Relaxed structures from a DFT study of these cases:
- the reaction C4H10O3P* + H2 → BuPO3H2 + H* at a full inhibitor layer of butylphosphonic acid (bound by BuPO3H2 + OH* → PC4H10O3* + H2O; 0.7 per nm²) on methylated amorphous SiO2 (a model of SiOCH), with 2.8 Si-CH3 and 1.4 OH per nm²
- H2 adsorbed on a full inhibitor layer of butylphosphonic acid (bound by BuPO3H2 + OH* → PC4H10O3* + H2O; 0.7 per nm²) on methylated amorphous SiO2 (a model of SiOCH), with 2.8 Si-CH3 and 1.4 OH per nm²

They can include metastable forms and reference structures, such as a clean host or a free molecule. Learned potentials proposed many of the starting structures, and made any amorphous part.

A slab (C8H29O58PSi29), relaxed in r2SCAN+rVV10 with the first 34 atoms held:
125
Lattice="12.0481 0 0 -0.1842 12.0409 0 0 0 27.5" pbc="T T F"
H 6.495 8.504 6
H 1.397 2.37 6.221
H 5.891 4.253 6.189
H 11.44 11.547 6.235
O 0.269 11.591 6.618
O 0.771 2.226 6.933
O 8.161 3.645 7.092
H 10.633 4.226 7.212
Si 6.606 3.958 7.436
Si 6.571 8.685 7.449
Si 0.771 0.764 7.654
O 7.192 10.182 7.743
H 2.94 4.14 7.884
Si 9.444 3.98 8.027
O 5.941 2.668 8.148
O 7.549 7.546 8.092
O 5.076 8.57 8.086
O 2.237 0.405 8.21
O 6.488 5.182 8.481
O 9.145 0.083 8.704
O 11.695 0.874 8.784
O 9.067 5.368 8.81
O 3.884 10.753 8.875
O 9.703 2.679 8.951
Si 7.654 6.183 8.968
Si 7.948 10.878 9
Si 3.326 0.06 9.347
Si 10.2 1.178 9.301
Si 4.285 9.267 9.312
O 8.806 9.659 9.647
O 2.968 8.441 9.835
O 6.863 11.426 10.101
O 5.329 9.28 10.562
O 2.308 11.819 10.685
Si 3.006 4.295 9.335
O 2.986 5.888 9.479
O 4.474 1.165 9.661
Si 5.364 2.518 9.667
O 4.38 3.749 9.988
O 1.8 3.585 10.161
O 7.307 6.463 10.515
Si 2.844 7.026 10.587
O 6.54 2.642 10.8
O 10.312 1.079 10.907
Si 9.211 9.486 11.213
O 1.406 6.802 11.311
O 10.692 10.017 11.484
O 11.73 3.228 11.561
O 4.139 7.028 11.577
Si 1.301 3.294 11.677
O 9.024 7.971 11.718
Si 7.09 11.468 11.714
Si 10.466 2.311 11.944
O 9.047 3.148 11.894
Si 7.681 7.093 11.946
Si 4.977 8.395 11.917
Si 7.572 2.422 12.032
Si 2.012 0.282 12.141
O 7.919 0.856 12.061
O 8.182 10.36 12.094
O 1.986 1.923 12.237
O 0.306 11.847 12.288
O 6.418 7.962 12.515
O 1.651 4.568 12.652
O 5.865 11.271 12.747
Si 1.129 6.115 12.76
Si 11.465 10.61 12.777
O 4.006 9.231 12.884
O 8.007 5.957 13.023
O 0.335 9.362 13.242
O 2.781 11.577 13.207
O 10.755 1.793 13.444
O 11.662 6.151 13.361
O 7.048 2.784 13.527
H 9.229 3.908 13.752
O 1.901 7.126 13.781
O 10.366 11.212 13.848
Si 3.361 10.265 13.963
Si 1.154 8.484 14.33
Si 5.945 11.269 14.412
Si 10.238 0.652 14.463
O 9.179 4.302 14.634
Si 8.485 5.784 14.569
H 8.259 10.38 14.71
O 8.707 0.994 14.784
H 2.782 3.575 14.77
H 7.016 9.143 14.757
O 6.166 0.761 14.918
Si 7.331 1.881 14.89
Si 11.266 6.548 14.929
O 2.336 9.41 14.888
H 4.44 3.033 14.97
O 9.671 6.851 14.956
O 4.524 10.723 14.962
C 7.258 10.161 15.067
O 0.868 11.662 15.137
H 6.213 5.435 15.401
O 0.01 7.947 15.361
H 2.903 1.167 15.5
C 3.511 3.23 15.507
C 7.067 6.042 15.705
H 6.763 7.09 15.667
H 11.383 4.276 15.84
O 10.995 0.769 15.919
H 0.854 5.164 16.086
C 11.813 5.243 16.1
C 3.01 1.981 16.22
H 0.97 2.653 16.186
H 3.688 4.052 16.208
H 7.249 10.197 16.159
P 0.07 11.994 16.326
C 7.246 2.772 16.49
H 6.348 3.385 16.562
H 11.606 9.912 16.624
H 8.12 3.389 16.677
H 7.315 5.806 16.74
C 1.672 2.23 16.911
H 3.746 1.644 16.959
H 11.514 5.493 17.121
O 11.591 10.733 17.141
H 7.184 2.004 17.266
C 1.047 0.979 17.55
H 1.796 2.993 17.686
H 1.807 0.367 18.045
H 0.295 1.239 18.3

A slab (C8H31O58PSi29), relaxed in r2SCAN+rVV10 with the first 34 atoms held:
127
Lattice="12.0481 0 0 -0.1842 12.0409 0 0 0 27.5" pbc="T T F"
H 6.495 8.504 6
H 1.397 2.37 6.221
H 5.891 4.253 6.189
H 11.44 11.547 6.235
O 0.269 11.591 6.618
O 0.771 2.226 6.933
O 8.161 3.645 7.092
H 10.633 4.226 7.212
Si 6.606 3.958 7.436
Si 6.571 8.685 7.449
Si 0.771 0.764 7.654
O 7.192 10.182 7.743
H 2.94 4.14 7.884
Si 9.444 3.98 8.027
O 5.941 2.668 8.148
O 7.549 7.546 8.092
O 5.076 8.57 8.086
O 2.237 0.405 8.21
O 6.488 5.182 8.481
O 9.145 0.083 8.704
O 11.695 0.874 8.784
O 9.067 5.368 8.81
O 3.884 10.753 8.875
O 9.703 2.679 8.951
Si 7.654 6.183 8.968
Si 7.948 10.878 9
Si 3.326 0.06 9.347
Si 10.2 1.178 9.301
Si 4.285 9.267 9.312
O 8.806 9.659 9.647
O 2.968 8.441 9.835
O 6.863 11.426 10.101
O 5.329 9.28 10.562
O 2.308 11.819 10.685
Si 3.006 4.294 9.335
O 2.984 5.888 9.48
O 4.474 1.166 9.661
Si 5.364 2.518 9.667
O 4.38 3.749 9.988
O 1.801 3.583 10.161
O 7.306 6.464 10.514
Si 2.844 7.027 10.588
O 6.541 2.643 10.801
O 10.312 1.079 10.907
Si 9.211 9.486 11.213
O 1.405 6.803 11.312
O 10.692 10.016 11.484
O 11.731 3.228 11.563
O 4.14 7.028 11.578
Si 1.303 3.294 11.678
O 9.023 7.97 11.718
Si 7.09 11.468 11.714
Si 10.467 2.31 11.944
O 9.048 3.148 11.893
Si 7.68 7.094 11.946
Si 4.977 8.396 11.917
Si 7.573 2.422 12.032
Si 2.012 0.282 12.14
O 7.919 0.856 12.06
O 8.182 10.36 12.093
O 1.986 1.922 12.238
O 0.305 11.847 12.287
O 6.418 7.963 12.516
O 1.654 4.567 12.651
O 5.865 11.271 12.747
Si 1.13 6.114 12.762
Si 11.466 10.609 12.778
O 4.005 9.232 12.884
O 8.004 5.954 13.02
O 0.338 9.362 13.239
O 2.78 11.576 13.208
O 10.754 1.791 13.444
O 11.664 6.145 13.364
O 7.051 2.785 13.528
H 9.234 3.906 13.746
O 1.901 7.126 13.782
O 10.366 11.21 13.848
Si 3.361 10.264 13.964
Si 1.154 8.485 14.331
Si 5.944 11.271 14.412
Si 10.239 0.651 14.464
O 9.186 4.3 14.628
Si 8.486 5.779 14.564
H 8.251 10.357 14.668
O 8.707 0.991 14.783
H 2.808 3.626 14.752
H 6.99 9.143 14.821
O 6.164 0.763 14.917
Si 7.333 1.88 14.891
H 4.456 3.042 14.915
Si 11.265 6.548 14.929
O 9.669 6.85 14.949
O 2.336 9.409 14.889
O 4.524 10.724 14.962
C 7.26 10.171 15.071
O 0.859 11.652 15.133
H 2.889 1.194 15.42
H 6.226 5.401 15.418
O 0.007 7.948 15.358
C 3.538 3.245 15.47
H 6.74 7.072 15.642
C 7.069 6.033 15.704
O 10.997 0.77 15.919
H 11.357 4.289 15.884
H 0.846 5.156 16.088
C 11.806 5.253 16.115
C 3.019 1.989 16.157
H 0.982 2.673 16.153
H 3.742 4.043 16.192
H 7.294 10.259 16.16
P 0.077 12.004 16.327
C 7.254 2.767 16.494
H 6.34 3.353 16.587
H 8.113 3.407 16.669
H 7.327 5.827 16.743
H 11.571 9.937 16.665
H 3.756 1.62 16.879
C 1.693 2.248 16.868
H 11.527 5.534 17.134
H 9.421 8.28 17.164
O 11.612 10.76 17.175
H 7.23 1.994 17.267
C 1.071 1.006 17.525
H 1.835 3.013 17.638
H 9.536 8.644 17.803
H 1.833 0.397 18.02
H 0.327 1.277 18.28

A slab (C8H31O58PSi29), relaxed in r2SCAN+rVV10 with the first 34 atoms held:
127
Lattice="12.0481 0 0 -0.1842 12.0409 0 0 0 27.5" pbc="T T F"
H 6.495 8.504 6
H 1.397 2.37 6.221
H 5.891 4.253 6.189
H 11.44 11.547 6.235
O 0.269 11.591 6.618
O 0.771 2.226 6.933
O 8.161 3.645 7.092
H 10.633 4.226 7.212
Si 6.606 3.958 7.436
Si 6.571 8.685 7.449
Si 0.771 0.764 7.654
O 7.192 10.182 7.743
H 2.94 4.14 7.884
Si 9.444 3.98 8.027
O 5.941 2.668 8.148
O 7.549 7.546 8.092
O 5.076 8.57 8.086
O 2.237 0.405 8.21
O 6.488 5.182 8.481
O 9.145 0.083 8.704
O 11.695 0.874 8.784
O 9.067 5.368 8.81
O 3.884 10.753 8.875
O 9.703 2.679 8.951
Si 7.654 6.183 8.968
Si 7.948 10.878 9
Si 3.326 0.06 9.347
Si 10.2 1.178 9.301
Si 4.285 9.267 9.312
O 8.806 9.659 9.647
O 2.968 8.441 9.835
O 6.863 11.426 10.101
O 5.329 9.28 10.562
O 2.308 11.819 10.685
Si 3.006 4.294 9.335
O 2.986 5.888 9.479
O 4.474 1.165 9.661
Si 5.364 2.518 9.667
O 4.38 3.748 9.988
O 1.801 3.585 10.163
O 7.307 6.463 10.515
Si 2.845 7.026 10.588
O 6.541 2.641 10.8
O 10.312 1.08 10.907
Si 9.212 9.486 11.212
O 1.406 6.802 11.311
O 10.693 10.017 11.483
O 11.73 3.228 11.564
O 4.14 7.028 11.578
Si 1.302 3.295 11.679
O 9.025 7.971 11.717
Si 7.091 11.468 11.714
Si 10.466 2.311 11.944
O 9.047 3.149 11.894
Si 7.682 7.094 11.946
Si 4.978 8.395 11.917
Si 7.573 2.422 12.032
Si 2.013 0.282 12.141
O 7.92 0.855 12.062
O 8.183 10.359 12.093
O 1.987 1.923 12.238
O 0.306 11.847 12.287
O 6.419 7.963 12.515
O 1.652 4.568 12.654
O 5.866 11.271 12.748
Si 1.13 6.115 12.761
Si 11.465 10.61 12.776
O 4.006 9.231 12.885
O 8.008 5.958 13.023
O 0.336 9.362 13.241
O 2.782 11.577 13.207
O 10.752 1.792 13.445
O 11.664 6.151 13.363
O 7.049 2.784 13.527
H 9.227 3.909 13.752
O 1.903 7.126 13.781
O 10.364 11.211 13.845
Si 3.362 10.265 13.964
Si 1.155 8.485 14.329
Si 5.945 11.27 14.413
Si 10.236 0.65 14.463
O 9.18 4.303 14.633
Si 8.486 5.785 14.569
H 8.255 10.363 14.681
O 8.706 0.995 14.79
H 2.768 3.621 14.82
H 7 9.141 14.789
O 6.164 0.762 14.919
Si 7.329 1.883 14.893
Si 11.266 6.549 14.931
O 2.336 9.41 14.888
H 4.42 3.049 14.975
O 9.672 6.851 14.957
O 4.525 10.724 14.963
C 7.26 10.165 15.067
O 0.863 11.658 15.127
H 6.215 5.431 15.402
O 0.011 7.949 15.361
H 2.867 1.187 15.463
C 3.502 3.24 15.533
C 7.066 6.044 15.703
H 6.756 7.09 15.657
O 10.994 0.762 15.92
H 11.373 4.281 15.853
H 0.854 5.157 16.081
C 11.813 5.245 16.104
C 2.995 1.973 16.209
H 0.958 2.66 16.231
H 7.279 10.228 16.157
H 3.702 4.034 16.261
P 0.068 11.981 16.32
C 7.239 2.779 16.489
H 6.341 3.394 16.554
H 11.601 9.896 16.606
H 8.112 3.397 16.679
H 7.313 5.817 16.74
H 3.739 1.601 16.923
C 1.671 2.214 16.931
H 11.526 5.504 17.126
O 11.586 10.715 17.125
H 7.172 2.015 17.266
C 1.049 0.954 17.552
H 9.007 0.07 17.73
H 1.816 2.956 17.723
H 1.81 0.335 18.036
H 0.299 1.202 18.308
H 8.429 11.93 18.333

A slab (C8H29O58PSi29), relaxed in r2SCAN+rVV10 with the first 34 atoms held:
125
Lattice="12.0481 0 0 -0.1842 12.0409 0 0 0 27.5" pbc="T T F"
H 6.495 8.504 6
H 1.397 2.37 6.221
H 5.891 4.253 6.189
H 11.44 11.547 6.235
O 0.269 11.591 6.618
O 0.771 2.226 6.933
O 8.161 3.645 7.092
H 10.633 4.226 7.212
Si 6.606 3.958 7.436
Si 6.571 8.685 7.449
Si 0.771 0.764 7.654
O 7.192 10.182 7.743
H 2.94 4.14 7.884
Si 9.444 3.98 8.027
O 5.941 2.668 8.148
O 7.549 7.546 8.092
O 5.076 8.57 8.086
O 2.237 0.405 8.21
O 6.488 5.182 8.481
O 9.145 0.083 8.704
O 11.695 0.874 8.784
O 9.067 5.368 8.81
O 3.884 10.753 8.875
O 9.703 2.679 8.951
Si 7.654 6.183 8.968
Si 7.948 10.878 9
Si 3.326 0.06 9.347
Si 10.2 1.178 9.301
Si 4.285 9.267 9.312
O 8.806 9.659 9.647
O 2.968 8.441 9.835
O 6.863 11.426 10.101
O 5.329 9.28 10.562
O 2.308 11.819 10.685
Si 3.005 4.294 9.335
O 2.983 5.888 9.48
O 4.474 1.166 9.661
Si 5.363 2.518 9.667
O 4.38 3.749 9.988
O 1.801 3.582 10.161
O 7.307 6.463 10.515
Si 2.844 7.027 10.588
O 6.54 2.644 10.801
O 10.311 1.079 10.907
Si 9.213 9.486 11.212
O 1.406 6.802 11.314
O 10.695 10.013 11.483
O 11.73 3.228 11.562
O 4.139 7.028 11.578
Si 1.302 3.294 11.678
O 9.023 7.971 11.718
Si 7.092 11.468 11.714
Si 10.466 2.31 11.944
O 9.048 3.149 11.894
Si 7.679 7.095 11.946
Si 4.976 8.396 11.917
Si 7.572 2.424 12.032
Si 2.013 0.282 12.141
O 7.917 0.857 12.06
O 8.186 10.362 12.092
O 1.985 1.922 12.238
O 0.307 11.844 12.288
O 6.418 7.965 12.515
O 1.654 4.566 12.652
O 5.868 11.268 12.749
Si 1.133 6.113 12.764
Si 11.467 10.606 12.777
O 4.005 9.232 12.884
O 8.002 5.959 13.025
O 0.338 9.358 13.241
O 2.782 11.578 13.207
O 10.755 1.789 13.443
O 11.668 6.147 13.368
O 7.05 2.785 13.528
H 9.232 3.912 13.745
O 1.906 7.124 13.784
O 10.367 11.208 13.846
Si 3.363 10.266 13.964
Si 1.159 8.483 14.331
Si 5.946 11.269 14.413
Si 10.24 0.648 14.462
O 9.187 4.305 14.627
Si 8.489 5.785 14.568
H 8.254 10.354 14.678
O 8.708 0.99 14.782
H 2.77 3.667 14.838
H 6.994 9.139 14.81
O 6.167 0.761 14.918
Si 7.334 1.88 14.89
Si 11.267 6.549 14.934
O 2.339 9.409 14.888
H 4.418 3.075 14.967
O 9.673 6.854 14.953
O 4.525 10.724 14.963
C 7.26 10.164 15.072
O 0.867 11.654 15.137
H 2.845 1.218 15.428
H 6.227 5.421 15.429
O 0.016 7.946 15.363
C 3.505 3.262 15.537
C 7.08 6.037 15.717
H 6.766 7.083 15.676
O 10.998 0.768 15.917
H 11.353 4.285 15.869
H 0.842 5.147 16.097
C 11.802 5.247 16.115
C 2.989 1.987 16.19
H 0.957 2.683 16.236
H 7.286 10.242 16.162
H 3.718 4.037 16.281
P 0.071 11.99 16.325
C 7.255 2.768 16.492
H 6.337 3.347 16.584
H 11.611 9.909 16.625
H 8.11 3.415 16.665
H 7.345 5.811 16.75
H 3.736 1.59 16.888
C 1.674 2.23 16.926
H 11.513 5.515 17.134
O 11.588 10.731 17.14
H 7.238 1.997 17.267
C 1.051 0.972 17.55
H 1.832 2.967 17.72
H 1.81 0.355 18.039
H 0.3 1.226 18.304

A slab (C4H20O55Si29), relaxed in r2SCAN+rVV10 with the first 34 atoms held:
108
Lattice="12.0481 0 0 -0.1842 12.0409 0 0 0 27.5" pbc="T T F"
H 6.495 8.504 6
H 1.397 2.37 6.221
H 5.891 4.253 6.189
H 11.44 11.547 6.235
O 0.269 11.591 6.618
O 0.771 2.226 6.933
O 8.161 3.645 7.092
H 10.633 4.226 7.212
Si 6.606 3.958 7.436
Si 6.571 8.685 7.449
Si 0.771 0.764 7.654
O 7.192 10.182 7.743
H 2.94 4.14 7.884
Si 9.444 3.98 8.027
O 5.941 2.668 8.148
O 7.549 7.546 8.092
O 5.076 8.57 8.086
O 2.237 0.405 8.21
O 6.488 5.182 8.481
O 9.145 0.083 8.704
O 11.695 0.874 8.784
O 9.067 5.368 8.81
O 3.884 10.753 8.875
O 9.703 2.679 8.951
Si 7.654 6.183 8.968
Si 7.948 10.878 9
Si 3.326 0.06 9.347
Si 10.2 1.178 9.301
Si 4.285 9.267 9.312
O 8.806 9.659 9.647
O 2.968 8.441 9.835
O 6.863 11.426 10.101
O 5.329 9.28 10.562
O 2.308 11.819 10.685
Si 3.016 4.299 9.331
O 3.011 5.893 9.47
O 4.473 1.164 9.662
Si 5.367 2.514 9.669
O 4.385 3.746 9.99
O 1.803 3.598 10.151
O 7.305 6.464 10.516
Si 2.849 7.024 10.581
O 6.537 2.625 10.809
O 10.324 1.087 10.904
Si 9.202 9.481 11.212
O 1.407 6.793 11.291
O 11.728 3.26 11.54
O 10.681 10.028 11.476
O 4.135 7.033 11.583
Si 1.299 3.316 11.666
O 9.018 7.968 11.719
Si 7.092 11.466 11.715
Si 10.468 2.334 11.926
O 9.04 3.155 11.87
Si 4.967 8.402 11.919
Si 7.578 2.412 12.037
Si 7.673 7.092 11.952
Si 2.006 0.294 12.132
O 7.932 0.846 12.067
O 8.178 10.353 12.096
O 1.966 1.929 12.214
O 0.314 11.835 12.333
O 6.408 7.966 12.517
O 1.684 4.575 12.644
O 5.862 11.263 12.741
Si 1.156 6.123 12.755
Si 11.436 10.603 12.781
O 3.973 9.249 12.867
O 8 5.962 13.033
O 0.279 9.355 13.281
O 2.735 11.617 13.261
O 10.762 1.82 13.419
O 11.695 6.128 13.356
O 7.073 2.762 13.538
O 1.929 7.17 13.745
H 9.21 3.888 13.753
O 10.404 11.236 13.883
Si 3.352 10.28 13.958
Si 1.134 8.48 14.348
Si 5.962 11.245 14.407
Si 10.317 0.697 14.5
O 9.163 4.282 14.634
Si 8.496 5.776 14.576
H 7.065 9.116 14.692
H 8.276 10.389 14.728
O 6.222 0.727 14.922
O 8.774 1.021 14.851
Si 7.368 1.869 14.91
Si 11.296 6.487 14.935
O 2.262 9.5 14.882
O 4.53 10.712 14.948
O 9.705 6.812 14.953
C 7.271 10.128 15.046
H 6.225 5.466 15.432
O 0.054 7.86 15.38
H 11.132 0.836 15.711
C 7.092 6.061 15.723
H 6.804 7.113 15.683
H 11.436 4.173 15.752
H 0.875 5.084 16.08
C 11.832 5.138 16.064
H 7.232 10.124 16.138
C 7.206 2.778 16.493
H 6.278 3.348 16.528
H 8.042 3.44 16.696
H 7.346 5.828 16.758
H 11.499 5.336 17.085
H 7.155 2.024 17.283
